Relaxed surfaces of CuAlCdTe3 (C2221)

Miller indices refer to the conventional cell with roughly a = 18.4 Å, b = 6.2 Å, c = 6.2 Å. A slab's termination, or an adsorbate's site, needn't be the most stable one. Unless it was free, the lattice is the bulk crystal's, which may come from another functional.

A (510) slab (8 Al, 8 Cd, 8 Cu and 24 Te atoms), relaxed in r2SCAN+rVV10:
48
Lattice="6.1417 0 0 0 17.9897 0 0 0 28.657" pbc="T T F"
Te 0.989 4.862 7.681
Te 1.561 8.735 8.536
Cd 3.108 3.594 8.665
Cu 2.57 6.423 8.963
Te 1.699 12.963 9.431
Te 4.854 1.765 9.48
Al 2.718 10.604 9.764
Al 6.115 4.005 9.961
Te 4.624 6.181 10.442
Cu 0.213 8.175 10.65
Te 1.426 17.507 10.803
Cd 2.751 15.118 10.891
Te 4.786 10.206 11.255
Cu 3.151 1.367 11.426
Cd 0.094 12.58 11.743
Te 1.623 3.45 11.985
Al 3.115 5.567 12.526
Te 4.768 14.748 12.711
Te 1.576 7.68 12.802
Al 0.161 16.927 12.997
Te 4.641 0.922 13.526
Cd 3.155 9.88 13.551
Cu 0.064 2.921 13.995
Te 1.625 12.163 14.107
Te 4.696 4.965 14.55
Cu 3.135 14.207 14.661
Cd 0.084 7.248 15.106
Te 1.571 16.206 15.131
Al 3.232 0.201 15.66
Te 1.697 2.379 15.946
Te 4.647 9.448 15.855
Al 0.045 11.561 16.131
Te 4.694 13.678 16.672
Cd 3.164 4.548 16.914
Cu 0.081 15.761 17.231
Te 1.716 6.922 17.402
Cd 5.822 2.01 17.766
Te 4.497 17.611 17.854
Cu 3.284 8.953 18.007
Te 1.554 10.947 18.215
Al 3.044 13.123 18.696
Al 5.789 6.523 18.893
Te 4.77 4.165 19.226
Te 1.783 15.363 19.177
Cu 5.641 10.705 19.694
Cd 0.037 13.534 19.992
Te 4.632 8.393 20.121
Te 4.06 12.266 20.976

A (201) slab (6 Al, 6 Cd, 6 Cu and 18 Te atoms), relaxed in r2SCAN+rVV10 with the first 15 atoms held:
36
Lattice="6.154 0 0 -3.077 11.1646 0 0 0 29.2873" pbc="T T F"
Cd 3.077 8.924 11.55
Te 4.663 0.119 11.84
Cu 0 2.175 12.319
Te 4.662 4.223 12.808
Cu 0 6.271 13.298
Te -1.491 8.328 13.777
Cd 0 10.687 14.066
Te 1.491 1.804 14.398
Al 3.077 3.841 14.899
Te 1.492 5.912 15.373
Al 3.077 7.984 15.847
Te 1.491 10.021 16.348
Cd 0 1.138 16.679
Te 4.663 3.497 16.968
Cu 0 5.554 17.448
Te 4.216 0.917 7.36
Te 4.349 4.762 8.391
Cu 3.027 11.03 8.423
Cu -0.487 2.539 8.673
Cd -0.4 6.864 9.327
Te -1.421 9.501 9.315
Al 3.186 0.465 9.683
Te 1.477 2.441 10.259
Al 3.09 4.512 10.652
Te 1.542 6.594 11.241
Te -1.513 7.596 17.953
Cu 0.05 9.583 18.449
Te 1.669 0.544 18.865
Cd 3.128 2.948 19.301
Te 1.54 5.223 19.476
Al 3.108 7.287 20.136
Al 5.751 0.275 20.353
Te 1.383 9.256 20.633
Cd -0.473 4.822 21.317
Te 4.636 2.215 21.609
Te -1.803 6.937 22.322

A (001) slab (8 Al, 8 Cd, 8 Cu and 24 Te atoms), relaxed in r2SCAN+rVV10:
48
Lattice="6.154 0 0 0 18.6471 0 0 0 26.6633" pbc="T T F"
Te 1.767 2.655 8.432
Cd 6.119 4.549 8.379
Te 1.909 15.643 8.464
Te 4.481 0.178 8.572
Te 4.349 12.428 8.576
Te 4.461 6.6 8.747
Te 1.508 9.332 8.88
Cu 0.384 17.531 8.853
Cd 6.071 14.304 9.834
Al 5.915 10.949 9.908
Cu 0.165 1.28 9.992
Al 3.161 17.23 10.115
Cd 3.049 4.437 10.163
Cu 3.302 10.797 10.297
Al 0.078 7.719 10.363
Te 4.824 2.813 11.715
Te 1.385 12.197 11.733
Te 1.531 18.607 11.744
Te 4.71 15.809 11.763
Te 1.606 6.219 11.866
Te 4.6 9.246 11.9
Al 3.108 1.469 13.176
Cd 3.247 14.008 13.242
Cu 0.152 17.11 13.272
Cd 5.984 4.684 13.421
Cu 2.925 7.787 13.391
Al 6.123 10.792 13.487
Te 1.471 15.543 14.798
Te 4.631 18.569 14.764
Te 1.692 2.874 14.93
Te 4.522 6.486 14.901
Te 1.546 9.283 14.92
Te 4.408 12.137 14.949
Al 2.999 17.042 16.3
Cu 5.929 1.474 16.366
Al 6.07 7.906 16.549
Cd 0.028 13.76 16.501
Cu 2.912 10.604 16.672
Al 3.317 1.626 16.756
Cd 3.16 4.981 16.829
Te 1.569 0.009 17.783
Cu 2.693 8.207 17.811
Te 4.77 15.924 17.916
Te 4.882 3.105 18.087
Te 4.75 9.502 18.091
Te 1.168 6.32 18.199
Te 1.31 11.978 18.231
Cd 3.112 13.873 18.284

A (301) slab (10 Al, 10 Cd, 10 Cu and 30 Te atoms), relaxed in r2SCAN+rVV10:
60
Lattice="6.154 0 0 0 26.2144 0 0 0 23.4225" pbc="T T F"
Te 4.775 1.088 6.734
Te 4.725 14.369 7.133
Te 4.446 22.641 7.141
Te 4.587 5.422 7.167
Te 4.37 9.615 7.263
Te 4.595 18.529 7.318
Cu 5.683 3.217 7.728
Cd 5.842 25.022 7.729
Cd 5.766 11.848 7.935
Cu 5.657 7.548 7.974
Al 5.861 16.427 8.13
Al 5.644 20.72 8.245
Cd 3.349 1.095 9.088
Te 1.636 3.3 9.167
Al 3.187 5.456 9.291
Te 1.524 7.539 9.492
Cd 3.19 14.061 9.543
Cu 3.388 22.726 9.497
Te 1.815 24.855 9.518
Al 3.144 9.609 9.552
Te 1.742 16.509 9.646
Cu 3.275 18.645 9.573
Te 1.673 20.706 9.653
Te 1.611 11.782 9.791
Cd 0.078 3.119 11.43
Te 4.691 5.454 11.526
Cu 0.023 7.571 11.581
Al 0.199 24.951 11.563
Te 4.673 0.76 11.663
Te 4.719 9.713 11.711
Te 4.741 22.82 11.711
Cu 0.023 11.854 11.841
Te 4.673 18.666 11.759
Te 4.691 13.972 11.896
Al 0.199 20.689 11.859
Cd 0.078 16.306 11.993
Te 1.611 7.643 13.632
Cu 3.275 0.78 13.85
Te 1.742 2.916 13.776
Te 1.673 24.933 13.77
Cd 3.19 5.365 13.88
Al 3.144 9.816 13.87
Te 1.524 11.886 13.93
Te 1.815 20.785 13.904
Cu 3.388 22.914 13.926
Al 3.187 13.969 14.132
Te 1.636 16.125 14.256
Cd 3.349 18.33 14.334
Al 5.644 24.92 15.178
Al 5.861 2.999 15.292
Cu 5.657 11.877 15.448
Cd 5.766 7.577 15.487
Cu 5.683 16.208 15.694
Cd 5.842 20.618 15.694
Te 4.595 0.896 16.105
Te 4.37 9.811 16.16
Te 4.725 5.056 16.29
Te 4.587 14.003 16.255
Te 4.446 22.999 16.282
Te 4.775 18.337 16.689
